Relaxed structures from a DFT study of the asymmetric 33.6° grain boundary (-2 -13 5)/(-3 -3 2) (Σ33) in CsCl-type IrAl

They can include metastable forms and reference structures, such as a clean host or a free molecule. Learned potentials proposed many of the starting structures, and made any amorphous part.

A form of the boundary (146 Al and 146 Ir atoms), relaxed in r2SCAN:
292
Lattice="9.9287 0 0.0026 0 12.7008 -0.0122 -3.5596 5.0499 31.983" pbc="T T T"
Al 2.705 8.831 0.091
Ir 7.672 8.831 0.1
Ir 3.157 1.05 0.312
Al 8.127 1.056 0.325
Al 3.617 5.996 0.533
Ir 8.58 5.998 0.54
Ir 4.064 10.945 0.745
Al 9.035 10.951 0.745
Al 4.522 3.168 0.975
Ir 9.485 3.162 0.958
Al 0.004 8.131 1.157
Ir 4.967 8.126 1.154
Ir 0.467 0.363 1.394
Al 5.42 0.362 1.4
Al 0.915 5.294 1.6
Ir 5.883 5.296 1.607
Ir 1.366 10.262 1.814
Al 6.336 10.253 1.807
Ir 6.781 2.473 2.016
Al 1.835 2.471 2.054
Ir 2.251 7.432 2.177
Al 7.229 7.427 2.228
Ir 7.707 12.363 2.446
Al 2.725 12.374 2.497
Ir 3.183 4.591 2.629
Al 8.154 4.574 2.692
Ir 8.604 9.546 2.848
Al 3.621 9.547 2.894
Ir 4.083 1.782 3.104
Al 9.08 1.782 3.15
Al 4.5 6.741 3.295
Ir 9.478 6.73 3.26
Ir 5 11.644 3.5
Al 0.038 11.709 3.58
Ir 0.509 3.899 3.693
Al 5.383 3.858 3.836
Ir 5.906 8.849 3.899
Al 0.932 8.861 3.959
Al 6.378 1.081 4.133
Ir 1.454 1.136 4.236
Ir 6.779 6.023 4.34
Al 1.816 6.055 4.309
Al 7.317 10.926 4.593
Ir 2.308 10.99 4.623
Ir 7.654 3.195 4.758
Ir 3.151 8.172 4.905
Al 8.144 8.121 5.042
Al 2.872 3.118 5.064
Al 3.782 13.125 5.287
Ir 8.69 13.123 5.275
Al 9.077 5.334 5.399
Ir 3.987 5.408 5.378
Ir -0.392 10.249 5.666
Al 4.554 10.241 5.717
Al 0.039 2.51 5.97
Ir 0.497 7.435 5.979
Al 5.436 7.394 6.011
Ir 6.099 12.346 6.155
Al 1.055 12.417 6.319
Ir 1.381 4.692 6.387
Al 6.209 4.697 6.448
Al 5.892 2.084 6.525
Ir 6.759 9.519 6.74
Al 1.844 9.83 7.03
Ir 7.672 6.647 7.151
Ir 4.092 3.522 7.417
Ir 8.51 3.932 7.379
Ir 3.603 11.852 7.399
Al 8.539 11.686 7.461
Ir 3.942 8.484 7.559
Al 8.997 8.671 7.571
Al 2.967 6.063 7.742
Al 2.717 1.468 7.995
Ir 7.633 1.321 8.107
Al -0.05 5.77 8.535
Al 6.127 11.967 8.626
Ir 1.281 3.504 8.72
Al 6.342 3.501 8.749
Ir 1.345 7.926 8.668
Al 6.25 7.923 8.699
Ir 1.249 12.044 8.766
Al -0.005 14.127 9.139
Ir 5.019 5.704 9.284
Ir 4.914 14.126 9.335
Ir 4.952 9.978 9.433
Al 0.105 9.999 9.494
Al 3.575 3.592 9.872
Al 3.588 7.803 9.941
Ir 8.622 7.798 9.901
Al 3.54 12.031 9.934
Ir 8.606 3.488 10.008
Ir 8.556 11.998 9.999
Al 7.32 5.671 10.379
Al 7.252 9.927 10.441
Ir 2.253 5.683 10.533
Al 7.237 14.124 10.575
Ir 2.247 14.162 10.639
Ir 2.282 9.925 10.699
Al 0.914 3.576 11.195
Ir 5.885 3.568 11.236
Al 0.919 7.768 11.171
Ir 5.92 7.793 11.221
Al 0.891 12.057 11.255
Ir 5.875 12.057 11.259
Ir -0.434 5.665 11.838
Al 4.521 5.688 11.762
Al 4.518 14.155 11.83
Ir -0.46 9.9 11.925
Al 4.554 9.926 11.87
Ir -0.433 14.151 11.922
Al 8.153 7.776 12.443
Ir 3.186 3.582 12.494
Al 8.146 3.571 12.479
Ir 3.2 7.789 12.505
Ir 3.174 12.049 12.537
Al 8.129 12.039 12.497
Al 1.827 5.686 13.067
Ir 6.787 5.68 13.105
Al 1.826 9.915 13.133
Ir 6.794 9.913 13.142
Al 1.825 14.158 13.133
Ir 6.781 14.159 13.155
Al 5.448 7.796 13.744
Ir 0.49 3.573 13.784
Al 5.435 3.574 13.753
Ir 0.48 7.797 13.763
Ir 0.467 12.025 13.807
Al 5.438 12.036 13.768
Al -0.874 5.683 14.35
Ir 4.088 5.687 14.39
Al -0.883 9.916 14.426
Ir 4.086 9.917 14.417
Al -0.879 14.152 14.406
Ir 4.085 14.158 14.418
Al 2.739 3.573 15.029
Ir 7.702 3.57 15.036
Al 2.734 7.797 15.028
Ir 7.705 7.798 15.028
Al 2.733 12.035 15.056
Ir 7.693 12.036 15.064
Al 6.349 5.684 15.642
Ir 1.385 5.688 15.663
Ir 1.382 9.914 15.69
Al 6.347 9.921 15.675
Ir 1.382 14.149 15.687
Al 6.344 14.151 15.68
Al 0.033 3.569 16.308
Ir 4.996 3.571 16.302
Al 0.03 7.799 16.313
Ir 4.996 7.806 16.298
Al 0.028 12.036 16.347
Ir 4.992 12.032 16.326
Ir -1.316 5.684 16.925
Al 3.644 5.685 16.933
Ir -1.327 9.922 16.961
Al 3.644 9.923 16.961
Al 3.639 14.147 16.96
Ir -1.325 14.15 16.953
Ir 2.293 3.562 17.57
Al 7.257 3.568 17.583
Ir 2.291 7.803 17.572
Al 7.26 7.804 17.562
Ir 2.289 12.033 17.599
Al 7.252 12.037 17.638
Al 0.94 5.684 18.221
Ir 5.911 5.695 18.182
Al 0.93 9.924 18.245
Ir 5.897 9.923 18.226
Al 0.942 14.146 18.236
Ir 5.888 14.147 18.205
Ir -0.404 3.561 18.834
Ir -0.416 7.807 18.847
Al 4.552 3.562 18.856
Al 4.551 7.805 18.856
Ir -0.41 12.04 18.884
Al 4.551 12.034 18.922
Al -1.752 5.681 19.491
Ir 3.203 5.671 19.451
Al -1.776 9.944 19.546
Ir 3.177 9.931 19.484
Al -1.768 14.149 19.509
Ir 3.191 14.138 19.495
Ir 6.81 3.569 20.067
Al 1.824 7.794 20.119
Ir 6.837 7.82 20.064
Al 1.86 3.565 20.159
Al 1.857 12.032 20.227
Ir 6.811 12.055 20.151
Ir 0.502 5.663 20.729
Al 5.487 5.663 20.734
Ir 0.458 9.927 20.768
Al 5.459 9.952 20.818
Al 5.464 14.144 20.794
Ir 0.493 14.152 20.753
Ir 4.13 3.558 21.35
Ir 4.096 7.795 21.29
Al -0.859 3.596 21.414
Al -0.875 7.793 21.548
Ir 4.124 12.037 21.455
Al -0.943 12.049 21.609
Ir -2.179 5.722 21.99
Al 2.789 9.917 22.047
Ir -2.229 14.232 21.981
Al 2.838 5.689 22.055
Ir -2.245 9.922 22.087
Al 2.802 14.128 22.117
Al 6.272 7.721 22.494
Ir 1.425 7.742 22.556
Ir 1.464 3.594 22.654
Ir 1.358 12.015 22.705
Al 6.383 16.294 22.838
Ir 5.129 5.676 23.223
Al 0.036 14.219 23.24
Al 0.127 9.797 23.29
Ir 5.032 9.794 23.321
Ir 5.096 14.216 23.268
Al 0.25 5.753 23.362
Al 6.427 11.95 23.454
Ir -1.256 16.399 23.882
Al 3.661 16.252 23.994
Al 3.41 11.657 24.247
Al -2.62 9.049 24.418
Ir 2.435 9.236 24.43
Al -2.161 6.034 24.528
Ir 2.775 5.868 24.59
Ir -2.133 13.788 24.61
Ir 2.285 14.198 24.572
Ir -1.295 11.073 24.837
Al 4.534 7.89 24.959
Ir -0.381 8.201 25.249
Al 0.169 13.023 25.541
Al 0.486 15.636 25.464
Ir 4.996 13.028 25.602
Al 5.323 5.303 25.67
Ir 0.278 5.374 25.834
Al 0.941 10.326 25.977
Ir 5.881 10.285 26.01
Al 6.339 15.21 26.019
Al 1.824 7.479 26.272
Ir 6.77 7.471 26.323
Ir 2.39 12.312 26.611
Al -2.7 12.386 26.59
Ir -2.313 4.597 26.714
Al 2.595 4.595 26.702
Al -1.767 9.599 26.946
Al 3.506 14.602 26.925
Ir 3.227 9.548 27.084
Ir -1.276 14.525 27.23
Ir 4.07 6.73 27.366
Al -0.939 6.794 27.396
Ir -0.401 11.697 27.649
Al 4.562 11.665 27.679
Ir 4.924 16.584 27.753
Al -0.001 16.639 27.856
Al 5.445 8.859 28.03
Ir 0.471 8.871 28.089
Al 0.995 13.862 28.152
Ir 5.868 13.821 28.296
Al 6.34 6.011 28.409
Ir 1.377 6.076 28.489
Ir -3.1 10.99 28.729
Al 1.877 10.979 28.693
Al -2.702 15.938 28.839
Ir 2.294 15.938 28.885
Ir -2.227 8.174 29.141
Al 2.757 8.173 29.095
Al -1.776 13.146 29.296
Ir 3.194 13.129 29.359
Al 3.652 5.346 29.492
Ir -1.33 5.357 29.542
Al -0.851 10.293 29.761
Ir 4.127 10.288 29.812
Al 4.542 15.249 29.935
Ir -0.403 15.247 29.973
Al 0.041 7.467 30.182
Ir 5.011 7.458 30.175
Ir 0.495 12.424 30.382
Al 5.462 12.426 30.388
Al 0.958 17.358 30.589
Ir 5.911 17.357 30.594
Ir 1.41 9.594 30.834
Al 6.373 9.588 30.832
Ir -3.107 14.558 31.031
Al 1.855 14.552 31.014
Al -2.657 6.769 31.243
Ir 2.314 6.775 31.244
Ir -2.202 11.722 31.448
Al 2.76 11.724 31.456
Al -1.749 16.664 31.663
Ir 3.22 16.67 31.676
Ir -1.295 8.889 31.889
Al 3.672 8.888 31.898

A form of the boundary (146 Al and 146 Ir atoms), relaxed in r2SCAN:
292
Lattice="9.9287 0 0.0053 0 12.7008 -0.0036 1.7544 1.3118 32.0231" pbc="T T T"
Ir 2.701 8.817 0.082
Al 7.668 8.815 0.097
Al 3.163 1.054 0.336
Ir 8.128 1.056 0.319
Ir 3.618 6.002 0.534
Al 8.58 6.003 0.539
Al 4.061 10.942 0.73
Ir 9.026 10.942 0.738
Ir 4.531 3.184 0.99
Al 9.488 3.184 0.969
Ir 9.923 8.116 1.143
Al 4.967 8.122 1.168
Al 0.463 0.353 1.401
Ir 5.43 0.358 1.382
Ir 0.911 5.307 1.596
Al 5.886 5.297 1.618
Al 1.353 10.241 1.815
Ir 6.325 10.24 1.775
Ir 1.833 2.483 2.015
Al 6.793 2.48 2.053
Al 2.255 7.42 2.244
Ir 7.234 7.423 2.22
Ir 2.727 12.353 2.447
Al 7.695 12.351 2.481
Al 3.184 4.626 2.679
Ir 8.141 4.618 2.67
Ir 3.611 9.541 2.808
Al 8.584 9.544 2.89
Al 4.096 1.768 3.13
Ir 9.052 1.787 3.055
Ir 4.555 6.709 3.279
Al 9.493 6.739 3.363
Ir 9.95 11.65 3.503
Al 5 11.656 3.518
Al 0.489 3.927 3.724
Ir 5.466 3.904 3.777
Ir 0.906 8.851 3.915
Al 5.908 8.853 3.943
Ir 6.359 1.08 4.144
Al 1.392 1.074 4.158
Ir 1.83 6.01 4.336
Al 6.813 6.047 4.436
Ir 7.264 10.961 4.613
Al 2.235 10.947 4.72
Ir 2.772 3.229 4.765
Al 7.74 3.227 4.823
Al 3.185 8.139 4.891
Ir 8.166 8.197 5.042
Ir 3.677 0.375 5.195
Al 8.542 0.346 5.284
Ir 9.101 5.328 5.438
Al 4.148 5.259 5.523
Ir 4.511 10.24 5.494
Ir 9.984 2.542 5.738
Al 9.507 10.297 5.787
Al 5.073 2.487 5.991
Ir 5.452 7.489 6.05
Al 0.551 7.755 6.235
Ir 0.802 12.49 6.227
Al 5.952 12.332 6.373
Al 1.453 4.545 6.619
Ir 6.437 4.592 6.598
Al 2.391 1.86 6.797
Ir 7.395 1.825 6.877
Ir 2.785 6.735 6.922
Al 6.74 9.595 6.912
Al 7.745 6.719 7.016
Al 2.786 9.34 7.139
Ir 3.725 3.907 7.823
Al 2.726 12.095 7.757
Ir 4.596 1.059 7.951
Al 8.872 3.807 8.064
Al 5.132 6.075 8.112
Ir 10.119 6.098 8.092
Ir 0.623 10.246 8.093
Ir 10.298 1.667 8.244
Ir 4.843 10.831 8.151
Al 8.983 12.272 8.438
Al 9.086 8.317 8.702
Ir 4.094 8.18 8.887
Al 6.017 3.668 9.217
Ir 7.52 5.805 9.299
Al 2.602 5.943 9.271
Ir 7.616 10.238 9.308
Ir 7.626 1.731 9.436
Al 2.667 1.759 9.376
Al 2.721 10.205 9.545
Al 6.182 12.351 9.671
Al 6.377 8.075 9.811
Ir 1.287 3.856 9.884
Ir 1.304 8.08 10.032
Ir 1.335 12.32 10.056
Al 9.862 1.723 10.645
Ir 4.98 1.761 10.632
Ir 4.926 5.897 10.611
Al 9.839 5.913 10.559
Al 9.872 10.233 10.564
Ir 5.003 10.15 10.739
Al 3.584 3.831 11.058
Al 3.647 12.319 11.106
Ir 8.526 8.039 11.246
Ir 8.527 3.816 11.265
Al 3.607 8.043 11.275
Ir 8.5 12.305 11.274
Al 7.167 5.91 11.827
Ir 2.242 1.732 11.888
Al 7.168 1.724 11.895
Ir 2.228 5.938 11.856
Al 7.218 10.187 11.86
Ir 2.224 10.19 11.963
Al 0.86 3.833 12.416
Ir 5.82 3.837 12.523
Al 0.88 8.058 12.486
Al 0.855 12.306 12.501
Ir 5.833 12.289 12.543
Ir 5.867 8.048 12.562
Al 4.497 1.718 13.119
Al 4.487 5.933 13.124
Ir 9.452 5.953 13.142
Ir 9.461 1.71 13.184
Al 4.5 10.181 13.174
Ir 9.452 10.168 13.168
Al 8.085 3.832 13.739
Ir 3.116 3.832 13.763
Ir 3.136 8.054 13.804
Al 8.105 8.056 13.783
Ir 3.127 12.304 13.788
Al 8.092 12.295 13.768
Al 1.79 1.717 14.409
Ir 6.753 1.711 14.44
Al 1.78 5.937 14.394
Ir 6.755 5.944 14.428
Al 1.785 10.179 14.454
Ir 6.764 10.176 14.457
Al 5.388 3.829 15.013
Ir 10.351 3.833 15.039
Al 5.397 12.296 15.039
Al 5.404 8.057 15.06
Ir 10.364 8.058 15.066
Ir 10.355 12.29 15.071
Ir 4.044 1.713 15.682
Al 9.003 1.711 15.708
Ir 4.037 5.944 15.681
Al 9.006 5.943 15.68
Ir 4.051 10.175 15.704
Al 9.014 10.174 15.719
Al 2.669 3.838 16.306
Ir 7.632 3.838 16.32
Al 2.678 8.069 16.344
Ir 7.646 8.069 16.344
Al 2.68 12.302 16.317
Ir 7.639 12.3 16.343
Ir 1.328 1.722 16.954
Al 6.287 1.717 16.985
Ir 1.319 5.955 16.958
Al 6.279 5.956 16.965
Ir 1.332 10.179 16.986
Al 6.295 10.183 17.011
Ir 4.919 3.836 17.568
Al 9.899 3.833 17.571
Ir 4.928 8.068 17.597
Al 9.904 8.075 17.631
Ir 4.93 12.302 17.584
Al 9.894 12.295 17.616
Ir 8.556 1.709 18.237
Al 3.578 5.956 18.242
Ir 8.547 5.959 18.221
Al 3.591 1.718 18.256
Al 3.598 10.181 18.285
Ir 8.568 10.181 18.262
Ir 2.222 12.302 18.841
Ir 2.231 3.845 18.857
Al 7.183 3.832 18.851
Ir 2.231 8.059 18.882
Al 7.196 8.079 18.901
Al 7.186 12.295 18.906
Ir 5.85 1.724 19.481
Al 10.828 1.707 19.524
Ir 5.816 5.964 19.463
Al 10.804 5.955 19.539
Ir 5.863 10.176 19.502
Al 10.823 10.179 19.609
Ir 9.459 3.823 20.061
Al 4.515 12.288 20.13
Ir 9.441 12.281 20.137
Al 4.465 3.825 20.165
Al 4.516 8.103 20.198
Ir 9.455 8.075 20.169
Ir 3.183 1.707 20.75
Ir 3.158 5.974 20.778
Al 8.076 5.97 20.75
Ir 3.156 10.197 20.76
Al 8.036 1.694 20.918
Al 8.099 10.181 20.966
Ir 6.68 3.862 21.285
Ir 6.757 8.115 21.414
Al 1.821 12.29 21.38
Ir 6.703 12.251 21.393
Al 1.811 3.78 21.461
Al 1.844 8.1 21.466
Ir 10.348 1.693 21.969
Ir 10.379 5.933 21.992
Ir 10.396 10.157 22.141
Al 5.306 5.937 22.214
Al 5.501 1.661 22.354
Al 8.962 3.808 22.48
Ir 4.057 12.281 22.589
Al 9.016 12.254 22.649
Ir 4.067 3.775 22.717
Ir 4.163 8.208 22.726
Al 9.081 8.07 22.754
Al 5.666 10.345 22.807
Ir 7.589 5.833 23.138
Al 2.597 5.696 23.323
Al 2.7 1.74 23.587
Ir 1.385 12.346 23.781
Ir 6.84 3.182 23.874
Ir 11.06 3.767 23.931
Ir 1.564 7.915 23.933
Al 6.551 7.937 23.912
Al 2.811 10.205 23.961
Ir 7.087 12.953 24.074
Ir 7.958 10.105 24.202
Al 8.957 1.918 24.268
Al 8.897 4.673 24.886
Al 3.938 7.294 25.009
Al 4.943 4.418 25.113
Ir 8.898 7.278 25.103
Ir 4.288 12.188 25.148
Al 9.292 12.152 25.227
Ir 5.246 9.42 25.427
Al 10.23 9.468 25.406
Al 5.731 1.681 25.652
Ir 10.881 1.523 25.798
Al 11.132 6.257 25.79
Ir 6.231 6.524 25.975
Al 6.61 11.525 26.034
Al 2.176 3.715 26.238
Ir 1.699 11.47 26.287
Ir 7.172 3.773 26.531
Al 7.535 8.754 26.502
Ir 2.582 8.685 26.587
Al 3.141 13.667 26.741
Ir 8.006 13.637 26.83
Ir 3.517 5.816 26.983
Al 8.498 5.873 27.134
Al 3.943 10.786 27.201
Al 9.448 3.065 27.304
Ir 8.911 10.783 27.26
Ir 4.419 3.051 27.412
Al 4.871 7.965 27.588
Ir 9.853 8.003 27.689
Ir 5.324 12.933 27.881
Al 10.291 12.939 27.867
Al 5.776 5.16 28.082
Ir 10.777 5.162 28.11
Ir 6.217 10.108 28.248
Al 11.194 10.086 28.301
Ir 1.734 2.363 28.522
Al 6.684 2.357 28.507
Al 2.19 7.274 28.662
Ir 7.128 7.303 28.746
Al 7.587 12.244 28.894
Ir 2.631 12.226 28.97
Al 3.099 4.468 29.135
Ir 8.073 4.471 29.217
Al 8.499 9.386 29.346
Ir 3.542 9.395 29.355
Al 3.989 1.661 29.544
Ir 8.956 1.66 29.577
Ir 4.449 6.589 29.804
Al 9.428 6.593 29.78
Al 4.89 11.532 29.972
Ir 9.85 11.53 30.009
Ir 5.358 3.772 30.25
Al 10.33 3.771 30.21
Al 5.797 8.715 30.407
Ir 10.772 8.705 30.429
Ir 6.253 13.654 30.643
Al 11.22 13.66 30.624
Ir 1.76 5.897 30.881
Al 6.716 5.891 30.857
Ir 7.152 10.829 31.035
Al 2.195 10.829 31.056
Ir 2.657 3.07 31.287
Al 7.622 3.071 31.295
Al 3.103 8.01 31.486
Ir 8.065 8.011 31.491
Ir 3.555 12.956 31.706
Al 8.52 12.959 31.689
Al 4.015 5.198 31.928
Ir 8.983 5.196 31.942
